Relaxed structures: Fm-3m Th(100) on I4/m Nb4N5(001)

4 cells of Th(100) on 1 of Nb4N5(001), with [01-1] along [100]; the film is strained by −3.3% and −3.3% in the plane and +7.2% along its normal. The learned potential PET-MAD placed the film on the substrate, for up to three pairs of terminations. DFT then relaxed up to 6 Å on each side of the interface, with the rest of the substrate held and the rest of the film rigid, and the same atoms of each slab alone.

The interface (30 N, 24 Nb and 20 Th atoms), relaxed in r2SCAN+rVV10:
74
Lattice="6.8657 0 0 0 6.8657 0 0 0 38.4" pbc="T T F"
N 3.435 3.432 7.396
N 4.706 0.683 7.535
N 0.688 2.154 7.533
N 6.184 4.706 7.533
N 2.157 6.18 7.534
Nb 2.656 1.38 7.724
Nb 5.489 2.652 7.724
Nb 1.38 4.209 7.728
Nb 4.21 5.482 7.728
Nb 4.92 0.678 9.717
N 2.782 1.382 9.689
Nb 0.677 1.942 9.714
N 5.482 2.782 9.688
N 1.383 4.081 9.691
Nb 6.19 4.92 9.71
N 4.085 5.483 9.69
Nb 1.946 6.186 9.713
N 0.002 6.863 9.744
Nb 2.713 1.474 11.844
Nb 5.387 2.711 11.842
Nb 1.478 4.153 11.845
Nb 4.15 5.386 11.844
N 4.749 0.644 11.858
N 0.649 2.121 11.858
N 3.434 3.43 11.86
N 6.215 4.747 11.857
N 2.114 6.22 11.858
N 0 0 13.998
Nb 4.903 0.707 14.02
N 2.781 1.336 13.976
Nb 0.709 1.961 14.021
N 5.53 2.781 13.974
N 1.337 4.084 13.976
Nb 6.156 4.907 14.019
N 4.083 5.526 13.975
Nb 1.961 6.155 14.02
N 4.767 0.629 16.123
Nb 2.727 1.457 16.128
N 0.629 2.097 16.125
Nb 5.407 2.727 16.127
Nb 1.454 4.139 16.127
N 6.235 4.766 16.125
Nb 4.139 5.405 16.123
N 2.099 6.235 16.128
N 3.431 3.432 16.224
Nb 4.921 0.753 18.207
Nb 0.758 1.941 18.211
Nb 6.112 4.923 18.215
Nb 1.938 6.107 18.22
N 6.862 0.002 18.323
N 2.805 1.332 18.391
N 5.534 2.801 18.387
N 1.333 4.057 18.394
N 4.061 5.533 18.389
Th 3.441 3.434 19.466
Th 3.425 0.005 20.88
Th 6.861 0.015 20.934
Th 0.021 3.458 20.88
Th 1.745 1.784 23.424
Th 5.097 1.767 23.413
Th 1.775 5.135 23.42
Th 5.124 5.116 23.422
Th 0.002 0.017 25.85
Th 3.434 0.017 25.85
Th 0.002 3.449 25.85
Th 3.434 3.449 25.85
Th 1.72 1.734 28.492
Th 5.153 1.734 28.492
Th 1.72 5.167 28.492
Th 5.153 5.167 28.492
Th 0 0.022 30.968
Th 3.433 0.022 30.968
Th 0 3.455 30.968
Th 3.433 3.455 30.968

The slab of I4/m Nb4N5(001) alone (30 N and 24 Nb atoms), relaxed in r2SCAN+rVV10:
54
Lattice="6.8657 0 0 0 6.8657 0 0 0 25.6" pbc="T T F"
N 3.435 3.432 7.287
N 4.706 0.683 7.426
N 0.688 2.154 7.424
N 6.184 4.706 7.424
N 2.157 6.18 7.425
Nb 2.656 1.38 7.615
Nb 5.489 2.652 7.616
Nb 1.38 4.209 7.619
Nb 4.21 5.482 7.619
Nb 4.92 0.678 9.608
N 2.782 1.382 9.58
Nb 0.677 1.942 9.605
N 5.482 2.782 9.579
N 1.383 4.081 9.582
Nb 6.19 4.92 9.601
N 4.085 5.483 9.581
Nb 1.946 6.186 9.604
N 0.002 6.863 9.635
N 4.749 0.644 11.749
Nb 2.713 1.474 11.735
N 0.649 2.121 11.749
Nb 5.387 2.711 11.733
Nb 1.478 4.153 11.736
N 6.215 4.747 11.748
Nb 4.15 5.386 11.735
N 2.114 6.22 11.749
N 3.434 3.43 11.751
N 2.777 1.312 13.848
N 5.553 2.777 13.847
N 1.313 4.088 13.847
N 4.088 5.553 13.848
N -0.001 -0.001 13.902
Nb 4.903 0.719 13.929
Nb 0.719 1.963 13.931
Nb 6.146 4.902 13.931
Nb 1.962 6.146 13.931
N 4.797 0.647 16.039
Nb 2.742 1.497 16.022
N 0.647 2.067 16.039
Nb 5.368 2.742 16.023
N 3.432 3.432 16
Nb 1.496 4.122 16.022
N 6.217 4.798 16.039
Nb 4.122 5.367 16.022
N 2.067 6.217 16.04
Nb 4.854 0.759 18.021
Nb 0.758 2.011 18.021
Nb 6.106 4.853 18.021
Nb 2.01 6.107 18.021
N 2.788 1.27 18.181
N 5.594 2.788 18.182
N 1.27 4.078 18.181
N 4.077 5.595 18.18
N 6.865 0 18.405

The strained slab of Fm-3m Th(100) alone (20 Th atoms), relaxed in r2SCAN+rVV10:
20
Lattice="6.8657 0 0 0 6.8657 0 0 0 24" pbc="T T F"
Th 3.345 0.183 6.972
Th 6.776 0.188 6.971
Th 3.356 3.617 6.97
Th 6.789 3.621 6.971
Th 1.632 1.903 9.445
Th 5.064 1.904 9.438
Th 1.634 5.337 9.437
Th 5.066 5.336 9.446
Th 3.349 0.187 12.02
Th 6.782 0.187 12.02
Th 3.349 3.62 12.02
Th 6.782 3.62 12.02
Th 1.634 1.905 14.661
Th 5.067 1.905 14.661
Th 1.634 5.337 14.661
Th 5.067 5.337 14.661
Th 3.347 0.193 17.137
Th 6.78 0.193 17.137
Th 3.347 3.626 17.137
Th 6.78 3.626 17.137
